Relaxed structures from a DFT study of Sb on N's site at the extrinsic stacking fault on (0001) in GaN (P63mc)

They can include metastable forms and reference structures, such as a clean host or a free molecule. Learned potentials proposed many of the starting structures, and made any amorphous part.

A guest at one site (Ga132N131Sb), relaxed in r2SCAN:
264
Lattice="9.551 -5.5143 0 0 11.0286 0 0 0 28.5262" pbc="T T T"
N 4.777 -2.757 1.941
N 7.961 -2.758 1.941
N 0.001 0 1.943
N 3.185 0 1.943
N 6.368 -0.001 1.941
N 1.593 2.757 1.943
N 4.776 2.756 1.941
N 7.96 2.757 1.941
N 0.001 5.514 1.941
N 3.184 5.514 1.941
N 6.368 5.514 1.941
N 1.593 8.272 1.941
Ga 6.369 -3.677 2.576
Ga 1.593 -0.92 2.579
Ga 4.777 -0.92 2.578
Ga 7.96 -0.92 2.576
Ga 0.001 1.838 2.579
Ga 3.185 1.838 2.579
Ga 6.368 1.838 2.576
Ga 1.593 4.596 2.578
Ga 4.776 4.595 2.576
Ga 7.959 4.594 2.578
Ga 0.001 7.352 2.576
Ga 3.185 7.352 2.576
N 6.369 -3.677 4.522
N 1.593 -0.921 4.526
N 4.779 -0.921 4.526
N 7.961 -0.92 4.522
N 0 1.838 4.526
N 3.186 1.838 4.526
N 6.368 1.837 4.521
N 1.593 4.597 4.526
N 4.776 4.594 4.521
N 7.958 4.594 4.526
N 0.001 7.353 4.521
N 3.185 7.353 4.521
Ga 7.957 -2.756 5.161
Ga 3.186 -0.001 5.159
Ga 6.372 0.001 5.159
Ga 9.549 0.002 5.159
Ga 1.593 2.759 5.159
Ga 4.779 2.758 5.161
Ga 7.96 2.753 5.159
Ga 3.188 5.516 5.159
Ga 6.365 5.515 5.159
Ga 1.593 8.268 5.161
Ga 4.777 8.267 5.159
Ga -0.001 11.027 5.159
N 7.955 -2.755 7.108
N 3.19 -0.004 7.107
N 6.377 0.002 7.105
N 9.546 0.006 7.105
N 7.958 2.748 7.105
N 1.593 2.763 7.107
N 4.782 2.76 7.108
N 3.191 5.52 7.105
N 6.36 5.516 7.105
N 9.547 5.511 7.107
N 1.593 8.265 7.108
N 4.779 8.263 7.105
Ga 9.547 -3.674 7.733
Ga 4.792 -0.929 7.727
Ga 3.19 1.84 7.733
Ga 1.593 4.613 7.727
Ga 7.944 4.586 7.727
Ga 1.593 10.103 7.733
Ga 7.963 -0.919 7.755
Ga 6.367 1.835 7.755
Ga 4.774 4.595 7.755
Ga 6.369 7.349 7.755
Ga -0.001 7.354 7.755
Ga 3.187 7.354 7.755
N 9.549 -3.675 9.68
N 4.813 -0.941 9.664
N 7.969 -0.921 9.707
N 3.187 1.839 9.68
N 6.362 1.83 9.707
N 9.549 1.846 9.707
N 1.593 4.637 9.664
N 4.767 4.593 9.707
N 7.924 4.574 9.664
N 6.374 7.345 9.707
N 3.188 7.361 9.707
N 1.593 10.106 9.68
Ga 4.786 -2.761 10.346
Ga 7.965 -2.761 10.348
Ga 3.226 -0.025 10.256
Ga 6.375 -0.007 10.346
Ga 1.593 2.805 10.256
Ga 4.771 2.754 10.348
Ga 7.951 2.754 10.346
Ga 0.003 5.523 10.346
Ga 3.182 5.523 10.346
Ga 6.361 5.507 10.346
Ga 9.51 5.49 10.256
Ga 1.593 8.277 10.348
N 3.25 -0.038 12.188
N 1.593 2.832 12.188
N 9.486 5.476 12.188
N 4.783 -2.76 12.3
N 7.962 -2.759 12.307
N 6.374 -0.006 12.3
N 4.774 2.755 12.307
N 7.953 2.754 12.3
N 0.003 5.521 12.3
N 3.183 5.521 12.3
N 6.363 5.509 12.3
N 1.593 8.274 12.307
Ga 1.593 0.918 12.523
Ga 9.548 -1.834 12.947
Ga 4.782 0.919 12.947
Ga 7.96 0.918 12.941
Ga 3.188 3.68 12.947
Ga 9.55 3.67 12.947
Ga 4.776 6.433 12.941
Ga 7.954 6.434 12.947
Ga 3.186 9.184 12.947
Ga 6.368 -1.839 12.953
Ga 6.368 3.676 12.953
Ga 1.593 6.432 12.953
N 6.346 -1.826 14.911
N 9.481 -1.735 14.915
Sb 1.593 0.919 14.897
N 4.902 0.927 14.915
N 7.96 0.918 14.895
N 9.497 3.563 14.915
N 6.39 3.689 14.911
N 3.255 3.78 14.915
N 1.593 6.407 14.911
N 4.776 6.433 14.895
N 7.835 6.442 14.915
N 3.239 9.077 14.915
Ga 4.759 -0.91 15.564
Ga 7.895 -0.868 15.566
Ga 9.539 1.756 15.566
Ga 6.445 1.867 15.566
Ga 1.593 4.575 15.564
Ga 4.841 4.647 15.566
Ga 7.977 4.605 15.564
Ga 3.197 7.27 15.566
Ga 6.291 7.382 15.566
Ga 9.219 -3.485 15.704
Ga 3.517 2.03 15.704
Ga 1.592 9.725 15.704
N 6.347 -3.66 17.528
N 4.767 -0.914 17.521
N 7.934 -0.91 17.528
N 6.389 1.855 17.528
N 1.593 4.584 17.521
N 4.802 4.605 17.528
N 7.969 4.6 17.521
N 0.005 7.325 17.528
N 3.18 7.325 17.528
N 9.48 -3.635 17.631
N 3.256 1.879 17.631
N 1.593 10.026 17.631
Ga 7.899 -2.723 18.241
Ga 0.001 0 18.175
Ga 3.184 0 18.175
Ga 6.353 0.018 18.174
Ga 9.543 -0.022 18.174
Ga 1.593 2.756 18.175
Ga 4.837 2.792 18.241
Ga 7.983 2.76 18.174
Ga 3.193 5.492 18.174
Ga 6.383 5.532 18.174
Ga 1.593 8.201 18.241
Ga 4.753 8.274 18.174
N 0.002 0 20.129
N 3.183 0 20.129
N 6.362 0.007 20.126
N 9.548 -0.009 20.126
N 1.593 2.755 20.129
N 7.97 2.758 20.126
N 3.188 5.505 20.126
N 6.374 5.522 20.126
N 4.767 8.272 20.126
N 7.937 -2.744 20.171
N 4.799 2.77 20.171
N 1.593 8.244 20.171
Ga 9.548 -3.674 20.762
Ga 4.772 -0.917 20.767
Ga 7.951 -0.908 20.782
Ga 3.189 1.84 20.762
Ga 6.383 1.84 20.782
Ga 9.546 1.824 20.782
Ga 1.593 4.59 20.767
Ga 4.785 4.607 20.782
Ga 7.964 4.597 20.767
Ga 3.19 7.339 20.782
Ga 6.354 7.354 20.782
Ga 1.593 10.104 20.762
N 1.593 -0.921 22.713
N 4.777 -0.92 22.716
N 7.958 -0.914 22.725
N 0 1.839 22.713
N 3.186 1.839 22.713
N 6.373 1.837 22.726
N 9.549 1.834 22.726
N 1.593 4.596 22.716
N 4.778 4.6 22.726
N 7.959 4.595 22.716
N 3.188 7.348 22.726
N 6.363 7.351 22.726
Ga 0.002 0.001 23.35
Ga 3.183 0.001 23.35
Ga 1.593 2.756 23.35
Ga 4.775 -2.756 23.361
Ga 7.96 -2.757 23.352
Ga 6.366 0 23.361
Ga 4.777 2.757 23.352
Ga 7.961 2.759 23.361
Ga 0.002 5.512 23.361
Ga 3.184 5.512 23.361
Ga 6.37 5.514 23.361
Ga 1.593 8.271 23.352
N 4.776 -2.756 25.306
N 7.96 -2.757 25.3
N 0.001 0 25.298
N 3.184 0 25.298
N 6.367 0 25.306
N 1.593 2.757 25.298
N 4.776 2.757 25.3
N 7.961 2.758 25.306
N 0.002 5.513 25.306
N 3.184 5.513 25.306
N 6.369 5.514 25.306
N 1.593 8.271 25.3
Ga 6.369 -3.675 25.939
Ga 1.593 -0.919 25.936
Ga 4.775 -0.918 25.94
Ga 7.96 -0.92 25.939
Ga 0.001 1.838 25.936
Ga 3.184 1.838 25.936
Ga 6.368 1.839 25.939
Ga 1.593 4.593 25.94
Ga 4.777 4.594 25.939
Ga 7.962 4.596 25.94
Ga 0.002 7.352 25.939
Ga 3.184 7.352 25.939
N 6.369 -3.676 27.885
N 1.593 -0.919 27.884
N 4.775 -0.919 27.886
N 7.96 -0.92 27.885
N 0.001 1.838 27.884
N 3.184 1.838 27.884
N 6.368 1.838 27.885
N 1.593 4.594 27.886
N 4.777 4.595 27.885
N 7.961 4.596 27.886
N 0.001 7.352 27.885
N 3.184 7.352 27.885
Ga 4.776 -2.757 28.521
Ga 7.961 -2.758 28.521
Ga 0.002 0 28.522
Ga 3.184 0 28.522
Ga 6.368 0 28.521
Ga 1.593 2.756 28.522
Ga 4.776 2.757 28.521
Ga 7.96 2.757 28.521
Ga 0.001 5.514 28.521
Ga 3.184 5.514 28.521
Ga 6.369 5.514 28.521
Ga 1.593 8.272 28.521

A guest at one site (Ga132N131Sb), relaxed in r2SCAN:
264
Lattice="9.551 -5.5143 0 0 11.0286 0 0 0 28.5262" pbc="T T T"
N 4.774 -2.756 1.928
N 7.959 -2.756 1.934
N -0.001 0 1.936
N 3.184 -0.001 1.934
N 6.367 0 1.929
N 1.591 2.758 1.934
N 4.776 2.758 1.928
N 7.957 2.757 1.934
N -0.001 5.513 1.928
N 3.183 5.514 1.929
N 6.366 5.513 1.934
N 1.592 8.272 1.934
Ga 6.364 -3.674 2.563
Ga 1.592 -0.919 2.572
Ga 4.778 -0.921 2.568
Ga 7.959 -0.915 2.568
Ga -0.001 1.839 2.572
Ga 3.186 1.84 2.563
Ga 6.364 1.837 2.568
Ga 1.591 4.599 2.568
Ga 4.772 4.594 2.568
Ga 7.958 4.595 2.571
Ga -0.001 7.349 2.563
Ga 3.186 7.351 2.568
N 6.361 -3.673 4.507
N 1.594 -0.921 4.523
N 4.781 -0.922 4.514
N 7.959 -0.912 4.514
N 0 1.841 4.523
N 3.19 1.842 4.507
N 6.361 1.834 4.514
N 1.592 4.602 4.514
N 4.769 4.592 4.514
N 7.956 4.594 4.523
N 0 7.345 4.507
N 3.189 7.349 4.514
Ga 7.947 -2.75 5.14
Ga 3.196 0.006 5.14
Ga 7.958 2.743 5.14
Ga 1.604 2.765 5.14
Ga 6.355 5.521 5.14
Ga 1.592 8.257 5.14
Ga 4.774 -2.756 5.162
Ga 0 0 5.155
Ga 6.367 0 5.162
Ga 4.777 2.758 5.162
Ga 0 5.512 5.162
Ga 3.184 5.514 5.162
N 4.773 -2.756 7.112
N 7.936 -2.742 7.081
N 0 0 7.119
N 3.209 0.012 7.081
N 6.368 0 7.112
N 7.958 2.729 7.081
N 1.616 2.772 7.081
N 4.779 2.759 7.112
N 0 5.51 7.112
N 3.184 5.514 7.112
N 6.343 5.527 7.081
N 1.594 8.243 7.081
Ga 1.642 -0.948 7.669
Ga 0 1.895 7.669
Ga 7.91 4.566 7.669
Ga 6.365 -3.675 7.752
Ga 4.781 -0.919 7.757
Ga 7.957 -0.915 7.757
Ga 3.187 1.839 7.752
Ga 6.365 1.833 7.757
Ga 1.595 4.599 7.757
Ga 4.771 4.595 7.757
Ga 0.001 7.349 7.752
Ga 3.187 7.348 7.757
N 1.664 -0.961 9.597
N 0.001 1.92 9.597
N 7.889 4.554 9.597
N 6.369 -3.677 9.709
N 4.782 -0.921 9.708
N 7.958 -0.914 9.708
N 3.184 1.837 9.709
N 6.364 1.834 9.708
N 1.594 4.6 9.708
N 4.771 4.593 9.708
N 3.188 7.348 9.708
N 0.001 7.353 9.709
Ga 0.001 -0.001 9.901
Ga 6.368 0 10.349
Ga 3.184 5.514 10.349
Ga 4.774 -2.756 10.354
Ga 7.955 -2.754 10.354
Ga 3.19 0.002 10.354
Ga 1.597 2.76 10.354
Ga 4.779 2.758 10.354
Ga 7.959 2.751 10.354
Ga 0.001 5.511 10.354
Ga 6.363 5.516 10.354
Ga 1.593 8.265 10.354
N 4.753 -2.744 12.314
N 7.889 -2.655 12.32
Sb 0.001 0 12.283
N 3.309 0.01 12.32
N 6.368 0 12.302
N 7.907 2.643 12.32
N 4.799 2.77 12.314
N 1.664 2.86 12.32
N 0.001 5.487 12.314
N 3.184 5.514 12.302
N 6.243 5.524 12.32
N 1.646 8.158 12.32
Ga 3.166 -1.828 12.967
Ga 6.303 -1.788 12.971
Ga 7.948 0.837 12.971
Ga 4.853 0.949 12.971
Ga 0.001 3.654 12.967
Ga 3.249 3.727 12.971
Ga 6.386 3.686 12.967
Ga 1.604 6.351 12.971
Ga 4.699 6.464 12.971
Ga 7.632 -4.407 13.11
Ga 1.92 1.108 13.11
Ga 0 8.812 13.11
N 3.173 -1.832 14.923
N 6.342 -1.829 14.933
N 4.797 0.936 14.933
N 7.964 0.891 14.933
N 0 3.663 14.923
N 3.21 3.685 14.933
N 6.379 3.682 14.923
N 1.588 6.406 14.933
N 4.755 6.45 14.933
N 7.889 -4.555 15.037
N 1.663 0.959 15.037
N 0 9.108 15.037
Ga 6.307 -3.642 15.645
Ga 1.591 -0.919 15.581
Ga 4.759 -0.902 15.574
Ga 7.953 -0.943 15.574
Ga 0 1.836 15.581
Ga 6.391 1.843 15.574
Ga 3.244 1.872 15.645
Ga 1.599 4.572 15.574
Ga 4.792 4.612 15.574
Ga 7.961 4.595 15.581
Ga 0 7.282 15.645
Ga 3.161 7.358 15.574
N 1.592 -0.92 17.539
N 4.768 -0.912 17.528
N 7.957 -0.929 17.528
N 0 1.838 17.539
N 6.377 1.841 17.528
N 1.594 4.585 17.528
N 4.783 4.602 17.528
N 7.959 4.595 17.539
N 3.174 7.355 17.528
N 6.342 -3.662 17.577
N 3.209 1.852 17.577
N 0 7.323 17.577
Ga 7.957 -2.761 18.182
Ga 4.753 -2.745 18.191
Ga 0 0 18.176
Ga 3.181 0.004 18.182
Ga 6.367 0 18.168
Ga 1.594 2.753 18.182
Ga 4.798 2.77 18.191
Ga 7.964 2.757 18.182
Ga 0 5.488 18.191
Ga 3.183 5.514 18.168
Ga 6.37 5.518 18.182
Ga 1.587 8.271 18.182
N 4.767 -2.752 20.134
N 7.958 -2.758 20.128
N -0.001 0 20.125
N 3.182 0.001 20.128
N 6.367 0 20.119
N 1.592 2.756 20.128
N 4.783 2.762 20.134
N 7.96 2.757 20.128
N -0.001 5.505 20.134
N 3.183 5.514 20.119
N 6.367 5.515 20.128
N 1.59 8.272 20.128
Ga 6.363 -3.674 20.76
Ga 1.59 -0.918 20.763
Ga 4.774 -0.915 20.765
Ga 7.955 -0.922 20.765
Ga -0.001 1.837 20.763
Ga 3.186 1.84 20.76
Ga 6.371 1.837 20.765
Ga 1.594 4.593 20.765
Ga 4.776 4.6 20.765
Ga 7.959 4.596 20.763
Ga -0.001 7.349 20.76
Ga 3.179 7.351 20.765
N 6.366 -3.675 22.708
N 1.591 -0.918 22.71
N 4.775 -0.917 22.711
N 7.957 -0.919 22.711
N -0.001 1.838 22.71
N 3.184 1.839 22.708
N 6.368 1.838 22.711
N 1.592 4.595 22.711
N 4.774 4.597 22.711
N 7.959 4.596 22.71
N -0.001 7.352 22.708
N 3.182 7.352 22.711
Ga 4.774 -2.756 23.345
Ga 7.958 -2.757 23.346
Ga -0.001 0.001 23.347
Ga 3.182 0.002 23.346
Ga 6.366 0.001 23.348
Ga 1.592 2.757 23.346
Ga 4.775 2.758 23.345
Ga 7.959 2.758 23.346
Ga -0.001 5.514 23.345
Ga 3.183 5.515 23.348
Ga 6.367 5.516 23.346
Ga 1.59 8.272 23.346
N 9.55 -5.514 25.293
N 4.775 -2.756 25.292
N 7.958 -2.757 25.293
N 3.182 0.001 25.293
N 6.366 0.001 25.294
N 1.591 2.757 25.293
N 4.775 2.758 25.292
N 7.959 2.758 25.293
N -0.001 5.515 25.292
N 3.183 5.515 25.294
N 6.367 5.515 25.293
N 1.59 8.272 25.293
Ga 6.366 -3.676 25.929
Ga 1.591 -0.918 25.929
Ga 4.774 -0.918 25.928
Ga 7.958 -0.919 25.928
Ga -0.001 1.838 25.929
Ga 3.183 1.839 25.929
Ga 6.367 1.839 25.928
Ga 1.591 4.595 25.928
Ga 4.775 4.596 25.928
Ga 7.959 4.596 25.929
Ga -0.001 7.353 25.929
Ga 3.182 7.353 25.928
N 6.367 -3.676 27.876
N 1.591 -0.918 27.877
N 4.774 -0.918 27.874
N 7.958 -0.919 27.874
N -0.001 1.838 27.877
N 3.182 1.838 27.876
N 6.367 1.839 27.874
N 1.591 4.595 27.874
N 4.775 4.596 27.874
N 7.959 4.596 27.877
N -0.001 7.353 27.876
N 3.182 7.353 27.874
Ga 4.774 -2.756 28.509
Ga 7.959 -2.756 28.512
Ga -0.001 0 28.514
Ga 3.183 0 28.512
Ga 6.367 0 28.509
Ga 1.591 2.758 28.512
Ga 4.775 2.758 28.509
Ga 7.958 2.758 28.512
Ga -0.001 5.514 28.509
Ga 3.183 5.515 28.509
Ga 6.367 5.514 28.512
Ga 1.591 8.272 28.512

A guest at one site (Ga132N131Sb), relaxed in r2SCAN:
264
Lattice="9.551 -5.5143 0 0 11.0286 0 0 0 28.5262" pbc="T T T"
Ga 4.776 -2.756 0.006
Ga 7.961 -2.759 0.006
Ga 0.002 0 0.004
Ga 3.184 0 0.003
Ga 6.367 0 0.004
Ga 1.593 2.756 0.003
Ga 4.775 2.756 0.003
Ga 7.959 2.756 0.006
Ga 0.002 5.513 0.006
Ga 3.184 5.512 0.004
Ga 6.367 5.513 0.006
Ga 1.593 8.272 0.006
N 4.776 -2.757 1.952
N 7.961 -2.758 1.952
N 0.001 -0.001 1.951
N 3.184 0 1.95
N 6.368 -0.001 1.951
N 1.593 2.756 1.95
N 4.776 2.756 1.95
N 7.959 2.756 1.952
N 0.001 5.513 1.952
N 3.184 5.513 1.951
N 6.367 5.513 1.952
N 1.592 8.271 1.952
Ga 6.368 -3.677 2.587
Ga 1.593 -0.919 2.588
Ga 4.776 -0.919 2.588
Ga 7.96 -0.92 2.587
Ga 0.001 1.837 2.588
Ga 3.184 1.837 2.587
Ga 6.367 1.837 2.588
Ga 1.593 4.594 2.588
Ga 4.776 4.594 2.588
Ga 7.96 4.594 2.587
Ga 0.001 7.352 2.587
Ga 3.184 7.352 2.587
N 6.368 -3.677 4.532
N 1.592 -0.92 4.534
N 4.777 -0.92 4.534
N 7.961 -0.92 4.534
N 0.001 1.837 4.534
N 3.184 1.837 4.534
N 6.368 1.837 4.534
N 1.593 4.595 4.534
N 4.776 4.595 4.534
N 7.959 4.594 4.534
N 0.001 7.352 4.532
N 3.184 7.352 4.534
Ga 4.777 -2.758 5.169
Ga 7.959 -2.759 5.169
Ga 3.184 -0.001 5.169
Ga 6.369 -0.001 5.17
Ga 1.592 2.757 5.169
Ga 4.777 2.757 5.169
Ga 7.961 2.756 5.169
Ga 0.001 5.515 5.169
Ga 3.184 5.515 5.17
Ga 6.368 5.515 5.169
Ga 1.591 8.27 5.169
Ga 0 11.027 5.17
N 4.779 -2.758 7.115
N 7.958 -2.76 7.115
N 3.184 -0.002 7.116
N 6.371 -0.003 7.117
N 1.591 2.757 7.116
N 4.777 2.757 7.116
N 7.962 2.754 7.115
N 0.002 5.516 7.115
N 3.184 5.518 7.117
N 6.367 5.516 7.115
N 9.548 5.512 7.117
N 1.59 8.27 7.115
Ga 3.184 1.838 7.748
Ga 6.368 -3.677 7.76
Ga 9.549 -3.678 7.75
Ga 4.778 -0.921 7.75
Ga 7.966 -0.923 7.751
Ga 6.371 1.837 7.75
Ga 1.592 4.597 7.75
Ga 4.777 4.597 7.75
Ga 7.954 4.591 7.751
Ga 0.001 7.352 7.76
Ga 3.184 7.359 7.751
Ga 1.591 10.107 7.75
N 6.368 -3.677 9.711
N 9.549 -3.681 9.696
N 4.782 -0.92 9.696
N 7.976 -0.929 9.696
N 3.184 1.837 9.694
N 6.371 1.833 9.696
N 1.595 4.6 9.696
N 4.774 4.6 9.696
N 7.944 4.585 9.696
N 0.001 7.352 9.711
N 3.184 7.37 9.696
N 1.587 10.108 9.696
Ga 4.778 -2.752 10.348
Ga 7.964 -2.762 10.348
Ga 3.184 -0.005 10.32
Ga 6.386 -0.011 10.315
Ga 1.589 2.759 10.32
Ga 4.78 2.759 10.32
Ga 7.956 2.753 10.348
Ga 0.006 5.512 10.348
Ga 3.184 5.534 10.315
Ga 6.363 5.512 10.348
Ga 9.534 5.504 10.315
Ga 1.591 8.276 10.348
N 7.968 -2.765 12.301
N 4.779 -2.747 12.301
N 3.184 -0.004 12.269
N 6.406 -0.023 12.253
N 7.952 2.749 12.301
N 1.59 2.758 12.269
N 4.779 2.758 12.269
N 0.011 5.511 12.301
N 6.358 5.511 12.301
N 9.513 5.492 12.253
N 3.184 5.558 12.253
N 1.59 8.281 12.301
Ga 1.549 0.893 12.846
Ga 4.82 0.893 12.846
Ga 3.184 3.726 12.846
Ga 3.184 -1.832 12.945
Ga 6.379 -1.842 12.942
Ga 7.968 0.91 12.942
Ga 0.007 3.672 12.945
Ga 6.362 3.672 12.945
Ga 9.541 3.673 12.942
Ga 1.595 6.443 12.942
Ga 4.773 6.443 12.942
Ga 7.952 6.425 12.942
N 1.525 0.879 14.776
N 4.844 0.879 14.776
N 3.184 3.754 14.776
N 3.184 -1.835 14.905
N 6.377 -1.84 14.895
N 7.965 0.912 14.896
N 0.004 3.674 14.905
N 6.364 3.674 14.905
N 9.543 3.674 14.895
N 1.596 6.441 14.895
N 4.773 6.441 14.895
N 7.954 6.426 14.895
Ga 3.184 1.837 15.094
Ga 6.368 -3.677 15.535
Ga 9.546 -3.678 15.542
Ga 4.78 -0.924 15.542
Ga 6.373 1.836 15.542
Ga 1.591 4.6 15.542
Ga 4.778 4.6 15.542
Ga 0.001 7.352 15.535
Ga 1.589 10.105 15.542
Ga 7.96 -0.92 15.553
Ga 7.959 4.594 15.553
Ga 3.184 7.353 15.553
N 6.368 -3.677 17.486
N 9.426 -3.672 17.51
N 4.835 -1.03 17.51
N 7.94 -0.908 17.514
Sb 3.184 1.838 17.462
N 6.493 1.842 17.51
N 7.98 4.606 17.514
N 1.526 4.701 17.51
N 4.842 4.701 17.51
N 3.184 7.329 17.514
N 0.001 7.352 17.486
N 1.534 9.999 17.51
Ga 7.883 -2.734 18.163
Ga 0.017 0.009 18.172
Ga 6.351 0.009 18.172
Ga 9.493 0.054 18.163
Ga 8.037 2.78 18.163
Ga 3.184 5.495 18.172
Ga 6.427 5.568 18.163
Ga 1.574 8.193 18.163
Ga 4.794 8.193 18.163
Ga 3.184 -0.381 18.289
Ga 1.262 2.947 18.29
Ga 5.106 2.947 18.289
N 7.944 -2.752 20.123
N 0.007 0.003 20.13
N 6.362 0.003 20.13
N 9.538 0.01 20.123
N 7.976 2.763 20.123
N 3.184 5.507 20.13
N 6.381 5.524 20.123
N 1.59 8.254 20.123
N 4.779 8.254 20.123
N 3.184 -0.078 20.213
N 1.525 2.796 20.213
N 4.843 2.795 20.213
Ga 3.184 1.838 20.706
Ga 6.368 -3.677 20.78
Ga 9.517 -3.685 20.806
Ga 4.8 -0.946 20.806
Ga 7.956 -0.918 20.769
Ga 6.403 1.83 20.806
Ga 1.582 4.629 20.806
Ga 4.787 4.629 20.806
Ga 7.963 4.597 20.769
Ga 3.184 7.348 20.769
Ga 0.001 7.352 20.78
Ga 1.568 10.083 20.806
N 6.368 -3.677 22.727
N 9.538 -3.684 22.745
N 4.789 -0.928 22.745
N 7.962 -0.921 22.721
N 3.184 1.837 22.684
N 6.381 1.83 22.745
N 1.592 4.61 22.745
N 4.776 4.61 22.745
N 7.957 4.593 22.721
N 0.001 7.352 22.727
N 3.184 7.355 22.721
N 1.579 10.101 22.745
Ga 3.184 0.003 23.344
Ga 1.596 2.755 23.344
Ga 4.773 2.755 23.344
Ga 7.955 -2.755 23.372
Ga 6.376 -0.005 23.377
Ga 9.546 0.002 23.372
Ga 7.965 2.76 23.372
Ga 3.184 5.523 23.377
Ga 6.373 5.516 23.372
Ga 9.544 5.509 23.377
Ga 1.593 8.265 23.372
Ga 4.776 8.265 23.372
N 7.957 -2.755 25.317
N 3.184 0.001 25.299
N 6.37 -0.002 25.32
N 9.548 0 25.317
N 1.594 2.756 25.299
N 4.775 2.756 25.299
N 7.962 2.759 25.317
N 3.184 5.516 25.32
N 6.371 5.515 25.317
N 9.55 5.512 25.32
N 1.593 8.268 25.317
N 4.775 8.268 25.317
Ga 1.595 -0.919 25.945
Ga 4.773 -0.919 25.945
Ga 0.003 1.839 25.945
Ga 3.184 1.837 25.94
Ga 6.366 1.839 25.945
Ga 1.592 4.592 25.945
Ga 4.777 4.592 25.945
Ga 6.368 -3.677 25.954
Ga 7.96 -0.92 25.957
Ga 7.96 4.595 25.957
Ga 0.001 7.352 25.954
Ga 3.184 7.351 25.957
N 6.368 -3.677 27.899
N 1.594 -0.919 27.893
N 4.775 -0.919 27.893
N 7.96 -0.92 27.9
N 0.002 1.838 27.893
N 3.184 1.837 27.889
N 6.367 1.838 27.893
N 1.592 4.593 27.893
N 4.777 4.593 27.893
N 7.96 4.594 27.9
N 0.001 7.352 27.899
N 3.184 7.352 27.9
